Relaxed structures from a DFT study of these cases:
- solid W(dmamp)2(NtBu)2; molecular crystal, 2 formula units per primitive cell
- gaseous W(dmamp)2(NtBu)2; 2 formula units per primitive cell

They can include metastable forms, forms that only their symmetry keeps from distorting, and reference structures, such as a clean host or a free molecule. Many lattices were held, and may come from another functional.

The crystal (WC20H46N4O2), relaxed in rev-vdW-DF2 with the lattice free:
{"group": "P-1", "cell": {"a": 9.272, "b": 10.147, "c": 14.174, "alpha": 80.21, "beta": 72.71, "gamma": 85.14}, "sites": [["C", "2i", 0.0271, 0.0252, 0.1455], ["C", "2i", 0.0494, 0.9521, 0.747], ["C", "2i", 0.0609, 0.0122, 0.3173], ["C", "2i", 0.0628, 0.5834, 0.6368], ["C", "2i", 0.0762, 0.4474, 0.1885], ["C", "2i", 0.0833, 0.7993, 0.4227], ["C", "2i", 0.119, 0.3052, 0.934], ["C", "2i", 0.1483, 0.4117, 0.7508], ["C", "2i", 0.1912, 0.0334, 0.6997], ["C", "2i", 0.2163, 0.3896, 0.8404], ["C", "2i", 0.2761, 0.8572, 0.2684], ["C", "2i", 0.3128, 0.7142, 0.0235], ["C", "2i", 0.3458, 0.3983, 0.3889], ["C", "2i", 0.3604, 0.9497, 0.9318], ["C", "2i", 0.3738, 0.3231, 0.8076], ["C", "2i", 0.3865, 0.8003, 0.9226], ["C", "2i", 0.4221, 0.1538, 0.3986], ["C", "2i", 0.4429, 0.2356, 0.1094], ["C", "2i", 0.4662, 0.2922, 0.4094], ["C", "2i", 0.4769, 0.2884, 0.5161], ["H", "2i", 0.0008, 0.034, 0.3933], ["H", "2i", 0.0068, 0.3529, 0.9625], ["H", "2i", 0.0072, 0.4884, 0.3792], ["H", "2i", 0.0099, 0.6842, 0.63], ["H", "2i", 0.0389, 0.194, 0.5395], ["H", "2i", 0.0499, 0.9417, 0.9006], ["H", "2i", 0.0585, 0.9185, 0.1425], ["H", "2i", 0.0669, 0.334, 0.7578], ["H", "2i", 0.0681, 0.4699, 0.1117], ["H", "2i", 0.104, 0.2051, 0.9187], ["H", "2i", 0.1172, 0.6928, 0.4203], ["H", "2i", 0.1254, 0.3458, 0.2004], ["H", "2i", 0.1301, 0.0835, 0.1138], ["H", "2i", 0.1441, 0.8374, 0.4693], ["H", "2i", 0.1495, 0.5207, 0.1995], ["H", "2i", 0.156, 0.0812, 0.287], ["H", "2i", 0.1597, 0.141, 0.6934], ["H", "2i", 0.1755, 0.2928, 0.9933], ["H", "2i", 0.1766, 0.5842, 0.5836], ["H", "2i", 0.1923, 0.7431, 0.0509], ["H", "2i", 0.2343, 0.376, 0.4432], ["H", "2i", 0.2392, 0.9778, 0.9492], ["H", "2i", 0.2406, 0.4067, 0.6814], ["H", "2i", 0.248, 0.0089, 0.6243], ["H", "2i", 0.2709, 0.0107, 0.7448], ["H", "2i", 0.2988, 0.908, 0.1907], ["H", "2i", 0.3076, 0.1302, 0.448], ["H", "2i", 0.3079, 0.7503, 0.2669], ["H", "2i", 0.3221, 0.6079, 0.0142], ["H", "2i", 0.3367, 0.4004, 0.3129], ["H", "2i", 0.3509, 0.8993, 0.304], ["H", "2i", 0.3685, 0.7269, 0.0799], ["H", "2i", 0.3689, 0.2591, 0.572], ["H", "2i", 0.3689, 0.2283, 0.7806], ["H", "2i", 0.3762, 0.4985, 0.3951], ["H", "2i", 0.3862, 0.1761, 0.1817], ["H", "2i", 0.3902, 0.2156, 0.0532], ["H", "2i", 0.4014, 0.9722, 0.9925], ["H", "2i", 0.4203, 0.0118, 0.8616], ["H", "2i", 0.4226, 0.3022, 0.8709], ["H", "2i", 0.4241, 0.1518, 0.3209], ["H", "2i", 0.4244, 0.3426, 0.1168], ["H", "2i", 0.4341, 0.7848, 0.4699], ["H", "2i", 0.4478, 0.3907, 0.7467], ["H", "2i", 0.4952, 0.6127, 0.4734], ["H", "2i", 0.4978, 0.9246, 0.5816], ["N", "2i", 0.0759, 0.5466, 0.7393], ["N", "2i", 0.1165, 0.8721, 0.3216], ["N", "2i", 0.3184, 0.7701, 0.8502], ["N", "2i", 0.3877, 0.6739, 0.6603], ["O", "2i", 0.0849, 0.8117, 0.7456], ["O", "2i", 0.2309, 0.517, 0.8666], ["W", "2i", 0.2437, 0.6878, 0.7752]]}

A free molecule (20 C, 46 H, 4 N, 2 O and 1 W atoms), relaxed in rev-vdW-DF2:
73
pbc="F F F"
H -5.429 2.451 3.161
H -4.442 1.377 4.205
H -4.899 0.866 2.548
H -3.88 4.261 3.328
H -2.753 3.348 4.381
H -2.185 4.044 2.829
H -0.767 1.874 -3.419
H -2.382 1.297 -2.923
H -1.847 1.1 -4.614
H 0.742 -1.553 -3.87
H 1.053 0.196 -4.035
H -0.03 -0.626 -5.195
H -1.555 -2.376 -3.139
H -2.328 -1.431 -4.451
H -2.845 -1.206 -2.754
H 1.33 2.922 -1.055
H 1.461 1.899 -2.507
H 2.729 3.112 -2.155
H 3.266 0.071 -2.619
H 4.381 -0.146 -1.241
H 4.512 1.308 -2.268
H 2.864 2.522 0.927
H 4.281 2.76 -0.138
H 4.134 1.27 0.837
H -1.254 2.236 -0.81
H -0.61 2.832 0.745
H -2.309 3.183 0.287
H -3.436 -0.427 0.703
H -2.856 0.27 -0.833
H -3.996 1.199 0.191
H 2.802 -3.794 -1.755
H 3.859 -3.744 -0.314
H 3.321 -2.22 -1.084
H 0.981 -5.071 -0.688
H 0.383 -4.667 0.939
H 2.05 -5.265 0.73
H -2.52 0.443 2.891
H -1.383 1.806 2.893
H 0.699 0.102 3.025
H 2.342 -0.021 2.337
H 1.865 -1.084 3.716
H 0.228 -2.935 3.255
H -0.56 -2.969 1.638
H -0.859 -1.595 2.731
H 2.371 -3.198 2.197
H 3 -1.833 1.224
N -0.46 -0.318 -1.858
N 1.889 0.369 -0.322
O -0.862 0.206 0.986
O 0.752 -2.471 -0.611
N -3.41 2.351 2.593
C -4.597 1.73 3.157
C -3.036 3.554 3.321
C -1.514 1.079 -3.564
C 0.288 -0.588 -4.141
C -1.979 -1.396 -3.406
C 2.036 2.382 -1.705
C 3.804 0.596 -1.814
C 3.571 2.014 0.252
C -1.505 2.431 0.242
C -3.138 0.508 0.202
C 3.02 -3.245 -0.827
C 1.263 -4.637 0.283
C -2.298 1.416 2.409
C -0.914 -0.297 -3.222
C 2.809 1.327 -0.896
C -1.954 1.142 0.927
C 1.775 -3.208 0.065
C 1.519 -0.589 2.788
C -0.106 -2.32 2.397
C 2.123 -2.476 1.392
N 1.029 -1.579 1.812
W 0.366 -0.567 -0.31

A free molecule (20 C, 46 H, 4 N, 2 O and 1 W atoms), relaxed in rev-vdW-DF2:
73
pbc="F F F"
H -4.489 -2.403 3.652
H -3.599 -1.249 4.693
H -3.073 -2.963 4.583
H -4.209 -1.128 1.68
H -3.366 0.162 2.596
H -2.581 -0.583 1.167
H 0.84 -2.535 -3.031
H 0.865 -3.612 -1.61
H 2.155 -3.729 -2.841
H 3.745 -0.391 -1.973
H 2.537 -0.664 -3.253
H 3.892 -1.817 -3.051
H 3.845 -1.962 0.035
H 3.945 -3.382 -1.048
H 2.666 -3.293 0.194
H -2.874 -1.127 -1.368
H -1.462 -1.881 -2.153
H -2.887 -1.418 -3.134
H 0.061 -0.462 -3.66
H -0.337 1.25 -3.952
H -1.365 -0.032 -4.653
H -3.383 1.323 -1.74
H -3.391 1.09 -3.513
H -2.32 2.317 -2.777
H 0.386 -2.898 0.547
H -1.383 -2.743 0.767
H -0.439 -3.745 1.893
H 1.973 -1.606 2.085
H 1.324 -2.622 3.405
H 1.316 -0.84 3.561
H 2.581 3.119 -2.657
H 1.407 4.422 -2.301
H 0.829 2.755 -2.606
H 3.861 3.393 -0.552
H 3.045 3.544 1.023
H 2.859 4.829 -0.199
H -1.003 -2.282 4.057
H -1.191 -0.53 3.774
H -1.734 1.674 1.998
H -2.031 2.381 0.385
H -1.657 3.458 1.785
H 0.675 3.383 2.726
H 1.821 2.181 2.035
H 0.381 1.617 2.924
H 0.462 4.374 0.542
H -0.399 3.442 -0.72
N 1.471 -1.074 -0.832
N -0.83 0.61 -1.351
O -0.252 -0.382 1.43
O 1.952 1.611 -0.522
N -2.631 -1.831 2.866
C -3.486 -2.122 4.005
C -3.222 -0.793 2.033
C 1.496 -3.031 -2.3
C 3.183 -1.166 -2.516
C 3.254 -2.702 -0.524
C -2.255 -1.128 -2.278
C -0.767 0.253 -3.772
C -2.752 1.312 -2.643
C -0.419 -2.824 1.288
C 1.189 -1.677 2.854
C 1.632 3.353 -2.15
C 2.944 3.741 -0.054
C -1.268 -1.536 3.289
C 2.331 -1.99 -1.532
C -1.635 0.263 -2.501
C -0.188 -1.611 2.186
C 1.737 3.017 -0.659
C -1.449 2.479 1.311
C 0.765 2.39 2.245
C 0.397 3.388 0.038
N -0.016 2.341 0.994
W 0.521 0.292 -0.223
